Relaxed crystal structures

Na3CrF6 (R3), relaxed in r2SCAN+U:
{"group": "R3", "cell": {"a": 5.532, "c": 14.286}, "sites": [["Cr", "3a", 0, 0, 0], ["Na", "3a", 0, 0, 0.5074], ["Na", "3a", 0, 0, 0.2942], ["Na", "3a", 0, 0, 0.7866], ["F", "9b", 0.0482, 0.3133, 0.0727], ["F", "9b", 0.9675, 0.71, 0.9186]]}

LiMgCrF6 (P42nm), relaxed in r2SCAN+U:
{"group": "P4_2nm", "cell": {"a": 4.604, "c": 8.996}, "sites": [["Li", "2a", 0, 0, 0], ["Mg", "2a", 0, 0, 0.3306], ["Cr", "2a", 0, 0, 0.6666], ["F", "4c", 0.308, 0.308, 0.0046], ["F", "4c", 0.3036, 0.3036, 0.3252], ["F", "4c", 0.2944, 0.2944, 0.6686]]}
